Relaxed structures from a DFT study of MoOI adsorbed on Mo(110)

They can include metastable forms and reference structures, such as a clean host or a free molecule. Learned potentials proposed many of the starting structures, and made any amorphous part.

A slab (IMo65O), relaxed in rev-vdW-DF2 with the first 32 atoms held:
67
Lattice="10.9074 0 0 -3.6358 10.2836 0 0 0 22.5" pbc="T T F"
Mo 0 0 6
Mo 2.727 0 6
Mo 5.454 0 6
Mo 8.181 0 6
Mo -0.909 2.571 6
Mo 1.818 2.571 6
Mo 4.545 2.571 6
Mo 7.272 2.571 6
Mo -1.818 5.142 6
Mo 0.909 5.142 6
Mo 3.636 5.142 6
Mo 6.363 5.142 6
Mo -2.727 7.713 6
Mo 0 7.713 6
Mo 2.727 7.713 6
Mo 5.454 7.713 6
Mo 0.909 1.285 8.226
Mo 3.636 1.285 8.226
Mo 6.363 1.285 8.226
Mo 9.089 1.285 8.226
Mo 0 3.856 8.226
Mo 2.727 3.856 8.226
Mo 5.454 3.856 8.226
Mo 8.181 3.856 8.226
Mo -0.909 6.427 8.226
Mo 1.818 6.427 8.226
Mo 4.545 6.427 8.226
Mo 7.272 6.427 8.226
Mo -1.818 8.998 8.226
Mo 0.909 8.998 8.226
Mo 3.636 8.998 8.226
Mo 6.363 8.998 8.226
Mo 5.475 0.03 10.433
Mo 8.188 0.016 10.442
Mo 0.906 5.115 10.43
Mo 9.06 5.12 10.434
Mo 0.002 7.706 10.45
Mo 2.728 0.005 10.467
Mo -0.904 2.563 10.465
Mo 1.824 2.573 10.458
Mo 4.543 2.585 10.463
Mo 7.267 2.579 10.469
Mo 3.634 5.152 10.475
Mo 6.343 5.162 10.474
Mo 2.722 7.726 10.469
Mo 5.441 7.712 10.487
Mo 8.175 7.704 10.488
Mo -3.63 10.281 10.463
Mo 0.921 1.245 12.622
Mo 3.605 1.31 12.624
Mo 6.332 1.272 12.577
Mo 9.073 1.289 12.604
Mo 0.008 3.825 12.6
Mo 8.176 3.85 12.566
Mo 2.726 3.85 12.603
Mo 5.462 3.879 12.615
Mo -0.853 6.331 12.583
Mo 0.867 9.042 12.621
Mo 3.608 9.015 12.647
Mo 6.309 9.056 12.595
Mo 1.809 6.39 12.675
Mo 4.621 6.403 12.668
Mo 7.289 6.512 12.708
Mo -1.901 9.032 12.722
O -1.93 7.407 14.03
Mo 0.136 7.62 14.439
I 2.982 7.534 15.05

A slab (IMo65O), relaxed in rev-vdW-DF2 with the first 32 atoms held:
67
Lattice="10.9074 0 0 -3.6358 10.2836 0 0 0 22.5" pbc="T T F"
Mo 0 0 6
Mo 2.727 0 6
Mo 5.454 0 6
Mo 8.181 0 6
Mo -0.909 2.571 6
Mo 1.818 2.571 6
Mo 4.545 2.571 6
Mo 7.272 2.571 6
Mo -1.818 5.142 6
Mo 0.909 5.142 6
Mo 3.636 5.142 6
Mo 6.363 5.142 6
Mo -2.727 7.713 6
Mo 0 7.713 6
Mo 2.727 7.713 6
Mo 5.454 7.713 6
Mo 0.909 1.285 8.226
Mo 3.636 1.285 8.226
Mo 6.363 1.285 8.226
Mo 9.089 1.285 8.226
Mo 0 3.856 8.226
Mo 2.727 3.856 8.226
Mo 5.454 3.856 8.226
Mo 8.181 3.856 8.226
Mo -0.909 6.427 8.226
Mo 1.818 6.427 8.226
Mo 4.545 6.427 8.226
Mo 7.272 6.427 8.226
Mo -1.818 8.998 8.226
Mo 0.909 8.998 8.226
Mo 3.636 8.998 8.226
Mo 6.363 8.998 8.226
Mo 2.725 0.007 10.45
Mo 1.821 2.597 10.43
Mo 4.574 2.592 10.434
Mo 5.446 7.697 10.442
Mo 8.159 7.683 10.433
Mo 5.459 0.009 10.488
Mo 8.193 0.001 10.487
Mo 7.291 2.55 10.473
Mo 10 2.56 10.475
Mo 0.902 5.14 10.458
Mo 3.631 5.15 10.465
Mo 6.367 5.134 10.468
Mo 9.091 5.128 10.463
Mo -0.001 7.708 10.467
Mo 2.721 7.715 10.463
Mo -3.631 10.271 10.469
Mo 3.58 1.382 12.582
Mo 8.172 3.833 12.614
Mo 0.001 3.862 12.603
Mo 2.718 3.888 12.6
Mo 5.458 3.863 12.566
Mo -0.879 6.402 12.624
Mo 4.561 6.424 12.604
Mo 7.302 6.441 12.577
Mo 1.806 6.468 12.621
Mo 3.689 8.94 12.595
Mo -1.777 8.953 12.621
Mo 6.39 8.982 12.646
Mo 6.345 1.201 12.708
Mo 0.918 1.322 12.675
Mo 9.013 1.309 12.669
Mo 0.992 8.964 12.722
O 4.658 0.306 14.031
Mo 2.591 0.093 14.439
I 10.653 0.178 15.05

A slab (IMo65O), relaxed in rev-vdW-DF2 with the first 32 atoms held:
67
Lattice="10.9074 0 0 -3.6358 10.2836 0 0 0 22.5" pbc="T T F"
Mo 0 0 6
Mo 2.727 0 6
Mo 5.454 0 6
Mo 8.181 0 6
Mo -0.909 2.571 6
Mo 1.818 2.571 6
Mo 4.545 2.571 6
Mo 7.272 2.571 6
Mo -1.818 5.142 6
Mo 0.909 5.142 6
Mo 3.636 5.142 6
Mo 6.363 5.142 6
Mo -2.727 7.713 6
Mo 0 7.713 6
Mo 2.727 7.713 6
Mo 5.454 7.713 6
Mo 0.909 1.285 8.226
Mo 3.636 1.285 8.226
Mo 6.363 1.285 8.226
Mo 9.089 1.285 8.226
Mo 0 3.856 8.226
Mo 2.727 3.856 8.226
Mo 5.454 3.856 8.226
Mo 8.181 3.856 8.226
Mo -0.909 6.427 8.226
Mo 1.818 6.427 8.226
Mo 4.545 6.427 8.226
Mo 7.272 6.427 8.226
Mo -1.818 8.998 8.226
Mo 0.909 8.998 8.226
Mo 3.636 8.998 8.226
Mo 6.363 8.998 8.226
Mo 2.759 0.035 10.426
Mo 5.46 0.016 10.446
Mo 9.998 2.562 10.448
Mo 9.064 5.119 10.428
Mo -0.003 0.01 10.453
Mo 1.817 2.583 10.455
Mo 4.55 2.589 10.476
Mo 7.271 2.563 10.464
Mo 0.92 5.148 10.463
Mo 6.347 5.137 10.465
Mo 3.635 5.151 10.466
Mo 0.001 7.74 10.468
Mo 2.71 7.722 10.487
Mo 5.461 7.709 10.495
Mo 8.172 7.681 10.477
Mo 4.543 10.275 10.459
Mo 6.335 1.24 12.602
Mo 0.876 1.347 12.622
Mo 3.627 1.268 12.571
Mo 9.085 1.258 12.615
Mo 0.016 3.79 12.604
Mo 2.719 3.884 12.618
Mo 5.455 3.862 12.585
Mo 8.187 3.854 12.584
Mo -0.875 6.315 12.628
Mo 4.516 6.46 12.62
Mo 3.586 9.008 12.607
Mo -1.866 9.114 12.577
Mo 1.863 6.367 12.678
Mo 7.4 6.402 12.738
Mo 0.855 8.958 12.728
Mo 6.271 9.056 12.675
O 0.444 7.355 14.001
Mo -1.629 7.722 14.467
I 6.578 7.624 15.177

A slab (IMo65O), relaxed in rev-vdW-DF2 with the first 32 atoms held:
67
Lattice="10.9074 0 0 -3.6358 10.2836 0 0 0 22.5" pbc="T T F"
Mo 0 0 6
Mo 2.727 0 6
Mo 5.454 0 6
Mo 8.181 0 6
Mo -0.909 2.571 6
Mo 1.818 2.571 6
Mo 4.545 2.571 6
Mo 7.272 2.571 6
Mo -1.818 5.142 6
Mo 0.909 5.142 6
Mo 3.636 5.142 6
Mo 6.363 5.142 6
Mo -2.727 7.713 6
Mo 0 7.713 6
Mo 2.727 7.713 6
Mo 5.454 7.713 6
Mo 0.909 1.285 8.226
Mo 3.636 1.285 8.226
Mo 6.363 1.285 8.226
Mo 9.089 1.285 8.226
Mo 0 3.856 8.226
Mo 2.727 3.856 8.226
Mo 5.454 3.856 8.226
Mo 8.181 3.856 8.226
Mo -0.909 6.427 8.226
Mo 1.818 6.427 8.226
Mo 4.545 6.427 8.226
Mo 7.272 6.427 8.226
Mo -1.818 8.998 8.226
Mo 0.909 8.998 8.226
Mo 3.636 8.998 8.226
Mo 6.363 8.998 8.226
Mo 1.823 2.594 10.447
Mo 0.926 5.165 10.435
Mo 4.525 10.241 10.418
Mo 2.719 0.005 10.473
Mo 4.545 2.573 10.46
Mo 7.274 2.558 10.458
Mo 9.987 2.595 10.452
Mo -1.807 5.142 10.468
Mo 3.646 5.138 10.47
Mo 6.39 5.128 10.483
Mo -0.01 7.719 10.472
Mo 2.724 7.707 10.469
Mo 5.45 7.696 10.451
Mo 8.169 7.726 10.477
Mo 1.812 10.282 10.461
Mo 7.255 10.281 10.464
Mo 9.016 1.249 12.578
Mo 0.915 1.34 12.635
Mo 3.657 1.297 12.591
Mo 6.33 1.28 12.598
Mo 0.038 3.84 12.649
Mo 2.743 3.862 12.604
Mo 5.481 3.851 12.607
Mo -0.913 6.433 12.595
Mo 1.814 6.412 12.592
Mo 4.542 6.433 12.603
Mo 7.287 6.428 12.603
Mo -1.762 8.998 12.649
Mo 0.911 9.002 12.609
Mo 3.648 8.991 12.584
Mo 6.355 9.008 12.648
Mo 8.139 3.894 12.903
Mo 9.961 2.395 14.524
O 8.566 3.652 14.776
I -3.182 10.063 15.028
